Relaxed structures from a DFT study of the reaction GeH4(g) → GeH3* + H* (dissociative adsorption; GeH3 goes to the Al rest atom and H to the Al adatom) at an adatom and the nearest rest atom (bare Al and bare Al) on clean AlN(0001)-2×2 with Al adatoms

They can include metastable forms and reference structures, such as a clean host or a free molecule. Learned potentials proposed many of the starting structures, and made any amorphous part.

A slab (Al51B3F9GeH13N48), relaxed in r2SCAN+rVV10 with the first 45 atoms held:
125
Lattice="10.7519 0 0 -5.3759 9.3114 0 0 0 30" pbc="T T F"
F 3.006 1.156 6
F 8.248 2.026 6
F -0.502 3.026 6
F -2.37 4.259 6
F 2.872 5.129 6
F 4.874 6.13 6
F 3.006 7.363 6
F -2.504 8.233 6
F -0.502 9.234 6
B 3.584 0 6.457
B -1.792 3.104 6.457
B 3.584 6.208 6.457
H 8.96 0 6.987
H 0.896 1.552 6.987
H 6.272 1.552 6.987
H 3.584 3.104 6.987
H 0.896 4.656 6.987
H 6.272 4.656 6.987
H -1.792 6.208 6.987
H -4.48 7.76 6.987
H 0.896 7.76 6.987
N 3.584 0 7.997
N 8.96 0 7.997
N 0.896 1.552 7.997
N 6.272 1.552 7.997
N -1.792 3.104 7.997
N 3.584 3.104 7.997
N 0.896 4.656 7.997
N 6.272 4.656 7.997
N -1.792 6.208 7.997
N 3.584 6.208 7.997
N -4.48 7.76 7.997
N 0.896 7.76 7.997
Al 1.792 0 8.585
Al 7.168 0 8.585
Al -0.896 1.552 8.585
Al 4.48 1.552 8.585
Al 1.792 3.104 8.585
Al 7.168 3.104 8.585
Al -0.896 4.656 8.585
Al 4.48 4.656 8.585
Al -3.584 6.208 8.585
Al 1.792 6.208 8.585
Al -0.896 7.76 8.585
Al 4.48 7.76 8.585
N 1.782 0.004 10.47
N -0.887 1.546 10.471
N 4.483 1.559 10.471
N 1.79 3.1 10.464
N 7.159 3.107 10.471
N 4.487 4.648 10.471
N -0.892 4.662 10.471
N 1.782 6.21 10.471
N 7.166 6.206 10.464
N -0.889 7.754 10.471
N 4.484 7.767 10.471
N 1.791 9.309 10.464
Al 8.962 0.004 11.09
Al 0.895 1.55 11.112
Al 6.274 1.553 11.087
Al 3.582 3.106 11.09
Al 8.96 3.1 11.071
Al 0.898 4.655 11.09
Al 6.271 4.654 11.104
Al -1.791 6.21 11.087
Al 3.583 6.205 11.068
Al -4.478 7.763 11.09
Al 0.895 7.758 11.104
Al -1.795 9.31 11.071
N 3.58 6.201 12.949
N 8.958 0.008 12.964
N 0.897 1.553 13.011
N 6.28 1.551 12.96
N 3.576 3.108 12.963
N 8.96 3.096 12.953
N 0.903 4.651 12.964
N 6.272 4.657 13.001
N -1.797 6.214 12.96
N -4.473 7.762 12.964
N 0.897 7.76 13.001
N -1.798 9.307 12.953
Al 7.178 0.013 13.592
Al 4.48 1.55 13.56
Al 9.841 1.553 13.607
Al 1.799 3.115 13.612
Al 7.18 3.091 13.586
Al -0.897 4.654 13.561
Al 4.462 4.655 13.586
Al -3.578 6.223 13.592
Al 1.8 6.192 13.586
Al -0.914 7.764 13.586
Al 4.479 7.757 13.56
Al -3.576 9.3 13.607
N 4.485 1.551 15.394
N -0.9 4.66 15.394
N 4.476 7.753 15.393
N 7.178 0.007 15.489
N 9.842 1.552 15.511
N 1.798 3.114 15.515
N 7.179 3.095 15.485
N 4.467 4.65 15.485
N -3.583 6.22 15.489
N 1.794 6.194 15.485
N -0.909 7.765 15.485
N -3.577 9.299 15.511
Al 6.271 4.654 15.937
Al 0.895 7.758 15.938
Al 0.895 1.551 15.989
Al 6.259 1.552 16.147
Al -1.785 6.196 16.146
Al 3.59 6.218 16.147
Al 3.606 0.026 16.163
Al -1.78 3.136 16.163
Al 3.606 3.077 16.162
Al 0.862 4.661 16.163
Al 6.238 7.754 16.163
Al 3.596 9.279 16.162
H 0.898 1.548 17.793
Al 4.538 1.553 17.968
Al -0.924 4.706 17.968
Al 4.452 7.71 17.968
Ge 0.894 1.554 19.35
H 1.625 0.283 19.747
H -0.575 1.556 19.738
H 1.628 2.824 19.741

A slab (Al51B3F9GeH13N48), relaxed in r2SCAN+rVV10 with the first 45 atoms held:
125
Lattice="10.7519 0 0 -5.3759 9.3114 0 0 0 30" pbc="T T F"
F 3.006 1.156 6
F 8.248 2.026 6
F -0.502 3.026 6
F -2.37 4.259 6
F 2.872 5.129 6
F 4.874 6.13 6
F 3.006 7.363 6
F -2.504 8.233 6
F -0.502 9.234 6
B 3.584 0 6.457
B -1.792 3.104 6.457
B 3.584 6.208 6.457
H 8.96 0 6.987
H 0.896 1.552 6.987
H 6.272 1.552 6.987
H 3.584 3.104 6.987
H 0.896 4.656 6.987
H 6.272 4.656 6.987
H -1.792 6.208 6.987
H -4.48 7.76 6.987
H 0.896 7.76 6.987
N 3.584 0 7.997
N 8.96 0 7.997
N 0.896 1.552 7.997
N 6.272 1.552 7.997
N -1.792 3.104 7.997
N 3.584 3.104 7.997
N 0.896 4.656 7.997
N 6.272 4.656 7.997
N -1.792 6.208 7.997
N 3.584 6.208 7.997
N -4.48 7.76 7.997
N 0.896 7.76 7.997
Al 1.792 0 8.585
Al 7.168 0 8.585
Al -0.896 1.552 8.585
Al 4.48 1.552 8.585
Al 1.792 3.104 8.585
Al 7.168 3.104 8.585
Al -0.896 4.656 8.585
Al 4.48 4.656 8.585
Al -3.584 6.208 8.585
Al 1.792 6.208 8.585
Al -0.896 7.76 8.585
Al 4.48 7.76 8.585
N 1.782 0.004 10.47
N -0.887 1.546 10.47
N 4.483 1.559 10.471
N 1.79 3.1 10.464
N 7.159 3.107 10.471
N 4.487 4.648 10.471
N -0.892 4.662 10.471
N 1.782 6.21 10.471
N 7.166 6.206 10.464
N -0.889 7.754 10.471
N 4.484 7.767 10.471
N 1.791 9.308 10.464
Al 8.962 0.004 11.09
Al 0.895 1.55 11.112
Al 6.274 1.553 11.087
Al 3.582 3.106 11.09
Al 8.96 3.1 11.071
Al 0.898 4.655 11.09
Al 6.271 4.654 11.104
Al -1.792 6.21 11.088
Al 3.583 6.205 11.068
Al -4.478 7.763 11.09
Al 0.895 7.758 11.104
Al -1.795 9.31 11.071
N 3.58 6.201 12.95
N 8.958 0.007 12.964
N 0.896 1.553 13.01
N 6.28 1.551 12.96
N 3.576 3.108 12.964
N 8.959 3.096 12.953
N 0.903 4.651 12.964
N 6.272 4.657 13.001
N -1.797 6.214 12.96
N -4.472 7.762 12.964
N 0.897 7.76 13.001
N -1.798 9.307 12.953
Al 7.178 0.013 13.591
Al 4.479 1.55 13.561
Al 9.841 1.553 13.607
Al 1.799 3.115 13.613
Al 7.18 3.091 13.586
Al -0.898 4.654 13.561
Al 4.462 4.655 13.586
Al -3.578 6.223 13.592
Al 1.8 6.192 13.586
Al -0.914 7.763 13.586
Al 4.479 7.757 13.561
Al -3.576 9.3 13.607
N 4.486 1.551 15.394
N -0.9 4.66 15.394
N 4.476 7.753 15.394
N 7.178 0.007 15.489
N 9.842 1.552 15.511
N 1.798 3.114 15.515
N 7.179 3.095 15.486
N 4.467 4.65 15.486
N -3.583 6.22 15.49
N 1.794 6.194 15.485
N -0.909 7.764 15.485
N -3.577 9.299 15.512
Al 6.271 4.654 15.941
Al 0.895 7.758 15.94
Al 0.895 1.551 15.99
Al 6.259 1.552 16.146
Al -1.786 6.196 16.146
Al 3.59 6.217 16.146
Al 3.606 0.025 16.163
Al -1.78 3.135 16.163
Al 3.606 3.077 16.162
Al 0.862 4.662 16.162
Al 6.237 7.754 16.162
Al 3.595 9.279 16.162
H 0.898 1.55 17.797
Al 4.537 1.552 17.968
Al -0.924 4.707 17.968
Al 4.451 7.71 17.968
Ge 0.894 1.55 19.354
H 1.669 0.305 19.749
H -0.575 1.501 19.742
H 1.583 2.846 19.749

A slab (Al51B3F9GeH13N48), relaxed in r2SCAN+rVV10 with the first 45 atoms held:
125
Lattice="10.7519 0 0 -5.3759 9.3114 0 0 0 30" pbc="T T F"
F 3.006 1.156 6
F 8.248 2.026 6
F -0.502 3.026 6
F -2.37 4.259 6
F 2.872 5.129 6
F 4.874 6.13 6
F 3.006 7.363 6
F -2.504 8.233 6
F -0.502 9.234 6
B 3.584 0 6.457
B -1.792 3.104 6.457
B 3.584 6.208 6.457
H 8.96 0 6.987
H 0.896 1.552 6.987
H 6.272 1.552 6.987
H 3.584 3.104 6.987
H 0.896 4.656 6.987
H 6.272 4.656 6.987
H -1.792 6.208 6.987
H -4.48 7.76 6.987
H 0.896 7.76 6.987
N 3.584 0 7.997
N 8.96 0 7.997
N 0.896 1.552 7.997
N 6.272 1.552 7.997
N -1.792 3.104 7.997
N 3.584 3.104 7.997
N 0.896 4.656 7.997
N 6.272 4.656 7.997
N -1.792 6.208 7.997
N 3.584 6.208 7.997
N -4.48 7.76 7.997
N 0.896 7.76 7.997
Al 1.792 0 8.585
Al 7.168 0 8.585
Al -0.896 1.552 8.585
Al 4.48 1.552 8.585
Al 1.792 3.104 8.585
Al 7.168 3.104 8.585
Al -0.896 4.656 8.585
Al 4.48 4.656 8.585
Al -3.584 6.208 8.585
Al 1.792 6.208 8.585
Al -0.896 7.76 8.585
Al 4.48 7.76 8.585
N 1.781 0.003 10.469
N -0.889 1.546 10.472
N 4.484 1.559 10.47
N 1.788 3.101 10.463
N 7.159 3.109 10.47
N -0.893 4.662 10.472
N 4.489 4.651 10.47
N 1.783 6.21 10.472
N 7.166 6.204 10.466
N -0.887 7.751 10.469
N 4.484 7.766 10.472
N 1.791 9.307 10.463
Al 8.961 0.002 11.091
Al 0.895 1.55 11.108
Al 6.278 1.554 11.083
Al 3.583 3.109 11.083
Al 8.958 3.102 11.073
Al 0.898 4.657 11.091
Al 6.271 4.654 11.111
Al -1.791 6.21 11.091
Al 3.583 6.205 11.073
Al -4.478 7.761 11.09
Al 0.895 7.758 11.109
Al -1.795 9.307 11.063
N -1.797 9.302 12.94
N 8.956 0.005 12.966
N 6.287 1.55 12.951
N 0.897 1.553 13.007
N 3.576 3.115 12.951
N 8.955 3.098 12.957
N 0.903 4.655 12.965
N 6.272 4.655 13.013
N -1.797 6.214 12.965
N 3.581 6.201 12.957
N -4.472 7.758 12.964
N 0.896 7.761 13.009
Al 4.48 1.552 13.53
Al 7.175 0.016 13.6
Al 9.839 1.553 13.595
Al 1.803 3.118 13.598
Al 7.176 3.085 13.599
Al -0.897 4.654 13.565
Al 4.459 4.653 13.599
Al -3.575 6.222 13.6
Al 1.802 6.194 13.595
Al -0.916 7.765 13.596
Al 4.48 7.757 13.565
Al -3.57 9.297 13.594
N 4.484 1.556 15.344
N -0.898 4.655 15.4
N 4.482 7.758 15.4
N 7.173 0.013 15.503
N 9.842 1.552 15.498
N 1.801 3.114 15.499
N 7.169 3.083 15.508
N 4.461 4.646 15.505
N -3.577 6.218 15.502
N 1.799 6.196 15.499
N -0.914 7.767 15.498
N -3.57 9.3 15.495
Al 0.899 1.55 15.94
Al 6.269 4.653 15.936
Al 0.891 7.76 15.941
Al 3.614 0.058 16.174
Al 6.209 1.541 16.161
Al 3.606 3.043 16.169
Al -1.781 3.127 16.164
Al 0.869 4.652 16.161
Al -1.775 6.189 16.163
Al 3.6 6.228 16.164
Al 6.249 7.765 16.162
Al 3.596 9.287 16.161
Al 4.475 1.548 18.035
Al -0.894 4.656 17.979
Al 4.481 7.761 17.979
H 4.341 1.428 19.94
H 1.877 0.983 20.128
H -1.833 8.395 20.355
Ge 3.231 0.537 20.636
H 3.434 0.892 22.105

A slab (Al51B3F9GeH13N48), relaxed in r2SCAN+rVV10 with the first 45 atoms held:
125
Lattice="10.7519 0 0 -5.3759 9.3114 0 0 0 30" pbc="T T F"
F 3.006 1.156 6
F 8.248 2.026 6
F -0.502 3.026 6
F -2.37 4.259 6
F 2.872 5.129 6
F 4.874 6.13 6
F 3.006 7.363 6
F -2.504 8.233 6
F -0.502 9.234 6
B 3.584 0 6.457
B -1.792 3.104 6.457
B 3.584 6.208 6.457
H 8.96 0 6.987
H 0.896 1.552 6.987
H 6.272 1.552 6.987
H 3.584 3.104 6.987
H 0.896 4.656 6.987
H 6.272 4.656 6.987
H -1.792 6.208 6.987
H -4.48 7.76 6.987
H 0.896 7.76 6.987
N 3.584 0 7.997
N 8.96 0 7.997
N 0.896 1.552 7.997
N 6.272 1.552 7.997
N -1.792 3.104 7.997
N 3.584 3.104 7.997
N 0.896 4.656 7.997
N 6.272 4.656 7.997
N -1.792 6.208 7.997
N 3.584 6.208 7.997
N -4.48 7.76 7.997
N 0.896 7.76 7.997
Al 1.792 0 8.585
Al 7.168 0 8.585
Al -0.896 1.552 8.585
Al 4.48 1.552 8.585
Al 1.792 3.104 8.585
Al 7.168 3.104 8.585
Al -0.896 4.656 8.585
Al 4.48 4.656 8.585
Al -3.584 6.208 8.585
Al 1.792 6.208 8.585
Al -0.896 7.76 8.585
Al 4.48 7.76 8.585
N 1.784 0.004 10.473
N -0.888 1.541 10.463
N 4.482 1.557 10.479
N 1.795 3.097 10.461
N 7.153 3.105 10.47
N 4.486 4.646 10.475
N -0.892 4.662 10.466
N 1.785 6.215 10.468
N 7.165 6.208 10.462
N -0.888 7.758 10.473
N 4.484 7.767 10.473
N 1.79 9.31 10.468
Al 8.962 0.005 11.095
Al 0.892 1.551 11.11
Al 6.272 1.551 11.095
Al 3.583 3.103 11.102
Al 8.958 3.093 11.055
Al 0.905 4.654 11.072
Al 6.273 4.658 11.104
Al -1.792 6.214 11.079
Al 3.585 6.206 11.068
Al -4.477 7.766 11.094
Al 0.895 7.758 11.109
Al -1.799 9.31 11.084
N 8.951 3.087 12.923
N 0.915 4.65 12.932
N -1.793 6.217 12.947
N 8.954 0.006 12.97
N 6.276 1.547 12.977
N 0.884 1.56 12.999
N 3.581 3.103 12.989
N 6.28 4.667 13.001
N 3.586 6.198 12.95
N -4.471 7.767 12.968
N 0.896 7.756 13.01
N -1.804 9.306 12.978
Al -0.89 4.64 13.497
Al 1.774 0.009 13.624
Al 7.18 0.005 13.603
Al 4.48 1.541 13.572
Al 9.836 1.562 13.626
Al 1.777 3.114 13.615
Al 7.188 3.099 13.575
Al 4.476 4.664 13.587
Al -3.563 6.236 13.597
Al 1.804 6.177 13.58
Al -0.915 7.752 13.597
Al 4.479 7.758 13.562
N -0.874 4.62 15.304
N 4.479 1.543 15.444
N 4.473 7.749 15.391
N 1.759 0.017 15.521
N 9.797 1.574 15.51
N 1.792 3.14 15.504
N 7.179 3.116 15.474
N 4.5 4.649 15.505
N -3.537 6.241 15.497
N 1.804 6.17 15.477
N -0.91 7.748 15.511
N 1.778 9.309 15.516
Al 6.316 4.692 15.946
Al 0.902 7.716 15.939
Al 3.578 3.096 16.011
Al 6.296 1.583 16.104
Al -1.837 9.298 16.109
Al 0.843 1.583 16.177
Al -1.769 3.204 16.175
Al 0.797 4.675 16.163
Al -1.712 6.093 16.164
Al 3.594 6.225 16.165
Al 6.237 7.761 16.165
Al 3.601 9.29 16.161
H 3.768 2.868 17.701
Al 4.601 1.347 17.969
Al 4.462 7.739 17.983
Al -1.046 4.829 18.305
Ge 0.446 2.578 18.379
H 1.636 3.115 19.205
H -0.491 1.965 19.43
H -1.156 5.03 19.878

A slab (Al51B3F9GeH13N48), relaxed in r2SCAN+rVV10 with the first 45 atoms held:
125
Lattice="10.7519 0 0 -5.3759 9.3114 0 0 0 30" pbc="T T F"
F 3.006 1.156 6
F 8.248 2.026 6
F -0.502 3.026 6
F -2.37 4.259 6
F 2.872 5.129 6
F 4.874 6.13 6
F 3.006 7.363 6
F -2.504 8.233 6
F -0.502 9.234 6
B 3.584 0 6.457
B -1.792 3.104 6.457
B 3.584 6.208 6.457
H 8.96 0 6.987
H 0.896 1.552 6.987
H 6.272 1.552 6.987
H 3.584 3.104 6.987
H 0.896 4.656 6.987
H 6.272 4.656 6.987
H -1.792 6.208 6.987
H -4.48 7.76 6.987
H 0.896 7.76 6.987
N 3.584 0 7.997
N 8.96 0 7.997
N 0.896 1.552 7.997
N 6.272 1.552 7.997
N -1.792 3.104 7.997
N 3.584 3.104 7.997
N 0.896 4.656 7.997
N 6.272 4.656 7.997
N -1.792 6.208 7.997
N 3.584 6.208 7.997
N -4.48 7.76 7.997
N 0.896 7.76 7.997
Al 1.792 0 8.585
Al 7.168 0 8.585
Al -0.896 1.552 8.585
Al 4.48 1.552 8.585
Al 1.792 3.104 8.585
Al 7.168 3.104 8.585
Al -0.896 4.656 8.585
Al 4.48 4.656 8.585
Al -3.584 6.208 8.585
Al 1.792 6.208 8.585
Al -0.896 7.76 8.585
Al 4.48 7.76 8.585
N 1.785 0.004 10.474
N -0.888 1.543 10.464
N 4.482 1.556 10.48
N 1.794 3.097 10.46
N 7.153 3.105 10.47
N 4.488 4.646 10.474
N -0.894 4.662 10.467
N 1.785 6.214 10.465
N 7.164 6.207 10.464
N -0.89 7.759 10.473
N 4.486 7.767 10.472
N 1.79 9.31 10.468
Al 3.578 -0.001 11.089
Al 8.963 0.005 11.092
Al 0.892 1.551 11.11
Al 6.272 1.553 11.096
Al 3.582 3.104 11.098
Al 8.956 3.094 11.058
Al 0.903 4.654 11.071
Al 6.273 4.656 11.108
Al -1.792 6.214 11.081
Al 3.585 6.206 11.065
Al -4.476 7.766 11.095
Al 0.895 7.757 11.104
N 8.947 3.087 12.928
N 0.912 4.65 12.929
N -1.792 6.218 12.95
N 3.586 6.199 12.946
N 8.957 0.005 12.964
N 6.276 1.547 12.979
N 0.885 1.558 12.999
N 3.578 3.106 12.98
N 6.28 4.663 13.009
N -4.468 7.769 12.971
N 0.896 7.752 13.001
N -1.802 9.309 12.99
Al -0.891 4.64 13.5
Al 1.773 0.011 13.629
Al 4.48 1.556 13.574
Al 9.835 1.561 13.624
Al 1.778 3.116 13.613
Al 7.186 3.093 13.59
Al 4.469 4.661 13.588
Al -3.563 6.235 13.598
Al 1.805 6.177 13.576
Al -0.907 7.75 13.597
Al 4.48 7.757 13.558
Al 1.806 9.31 13.591
N -0.883 4.622 15.307
N 4.481 1.551 15.446
N 4.485 7.749 15.387
N 1.779 0.024 15.538
N 9.796 1.573 15.507
N 1.772 3.146 15.492
N 7.163 3.095 15.502
N 4.489 4.652 15.497
N -3.539 6.237 15.498
N 1.807 6.166 15.47
N -0.9 7.75 15.52
N 1.796 9.285 15.493
Al 6.301 4.687 15.932
Al 3.577 0.007 16.032
Al 0.917 7.707 15.958
Al 6.297 1.52 16.106
Al 3.541 3.119 16.09
Al 0.842 1.597 16.177
Al -1.773 3.2 16.179
Al 0.795 4.679 16.161
Al -1.72 6.09 16.169
Al 3.597 6.225 16.159
Al 6.242 7.762 16.168
Al 3.609 9.285 16.153
H 3.735 0.269 17.727
Al 4.604 1.789 17.966
Al 4.456 7.739 17.979
Al -1.021 4.847 18.307
Ge 0.383 2.544 18.389
H 1.511 3.078 19.292
H -0.61 1.886 19.362
H -1.127 5.054 19.88

A slab (Al51B3F9GeH13N48), relaxed in r2SCAN+rVV10 with the first 45 atoms held:
125
Lattice="10.7519 0 0 -5.3759 9.3114 0 0 0 30" pbc="T T F"
F 3.006 1.156 6
F 8.248 2.026 6
F -0.502 3.026 6
F -2.37 4.259 6
F 2.872 5.129 6
F 4.874 6.13 6
F 3.006 7.363 6
F -2.504 8.233 6
F -0.502 9.234 6
B 3.584 0 6.457
B -1.792 3.104 6.457
B 3.584 6.208 6.457
H 8.96 0 6.987
H 0.896 1.552 6.987
H 6.272 1.552 6.987
H 3.584 3.104 6.987
H 0.896 4.656 6.987
H 6.272 4.656 6.987
H -1.792 6.208 6.987
H -4.48 7.76 6.987
H 0.896 7.76 6.987
N 3.584 0 7.997
N 8.96 0 7.997
N 0.896 1.552 7.997
N 6.272 1.552 7.997
N -1.792 3.104 7.997
N 3.584 3.104 7.997
N 0.896 4.656 7.997
N 6.272 4.656 7.997
N -1.792 6.208 7.997
N 3.584 6.208 7.997
N -4.48 7.76 7.997
N 0.896 7.76 7.997
Al 1.792 0 8.585
Al 7.168 0 8.585
Al -0.896 1.552 8.585
Al 4.48 1.552 8.585
Al 1.792 3.104 8.585
Al 7.168 3.104 8.585
Al -0.896 4.656 8.585
Al 4.48 4.656 8.585
Al -3.584 6.208 8.585
Al 1.792 6.208 8.585
Al -0.896 7.76 8.585
Al 4.48 7.76 8.585
N 1.786 0.007 10.466
N -0.888 1.548 10.464
N 4.482 1.561 10.48
N 1.793 3.1 10.467
N 7.158 3.105 10.474
N 4.486 4.643 10.473
N -0.89 4.662 10.472
N 1.781 6.208 10.471
N 7.169 6.202 10.459
N -0.888 7.756 10.474
N 4.482 7.767 10.467
N 1.785 9.31 10.463
Al 3.581 0 11.078
Al 8.957 0.011 11.077
Al 0.892 1.55 11.11
Al 6.272 1.554 11.095
Al -1.79 3.1 11.073
Al 3.58 3.105 11.107
Al 0.9 4.652 11.095
Al 6.271 4.655 11.104
Al -1.789 6.21 11.085
Al 3.582 6.202 11.061
Al -4.473 7.764 11.071
Al 0.897 7.756 11.108
N 8.945 0.016 12.939
N 3.585 6.196 12.939
N -4.464 7.762 12.929
N 0.885 1.547 12.999
N 6.276 1.554 12.979
N 3.573 3.106 13
N 8.959 3.098 12.954
N 0.908 4.644 12.971
N 6.272 4.665 13.001
N -1.792 6.216 12.957
N 0.904 7.754 13.009
N -1.796 9.308 12.969
Al 4.485 7.772 13.5
Al 7.184 0.01 13.595
Al 4.48 1.544 13.574
Al 9.836 1.545 13.624
Al 1.771 3.092 13.633
Al 7.184 3.105 13.585
Al -0.896 4.654 13.558
Al 4.469 4.668 13.597
Al -3.574 6.238 13.582
Al 1.815 6.18 13.592
Al -0.906 7.757 13.588
Al -3.596 9.298 13.607
N 4.492 7.79 15.307
N 4.481 1.551 15.445
N -0.891 4.663 15.388
N 7.161 0.007 15.505
N 9.797 1.53 15.508
N 1.779 3.078 15.541
N 7.173 3.128 15.489
N 4.477 4.664 15.519
N -3.57 6.248 15.476
N 1.838 6.176 15.493
N -0.887 7.763 15.497
N -3.603 9.268 15.487
Al 0.926 7.725 15.935
Al 3.577 3.095 16.03
Al 6.293 4.705 15.959
Al 6.297 1.583 16.106
Al -1.835 9.295 16.09
Al 0.843 1.505 16.176
Al -1.767 3.129 16.153
Al 0.867 4.653 16.167
Al -1.779 6.19 16.159
Al 3.656 6.322 16.169
Al 6.169 7.738 16.161
Al 3.602 9.214 16.179
H 3.734 2.835 17.725
Al 4.603 1.316 17.966
Al -0.919 4.677 17.979
Al 4.34 7.571 18.309
Ge 0.389 0.551 18.386
H 1.519 0.017 19.288
H -0.605 1.204 19.361
H 4.232 7.367 19.883
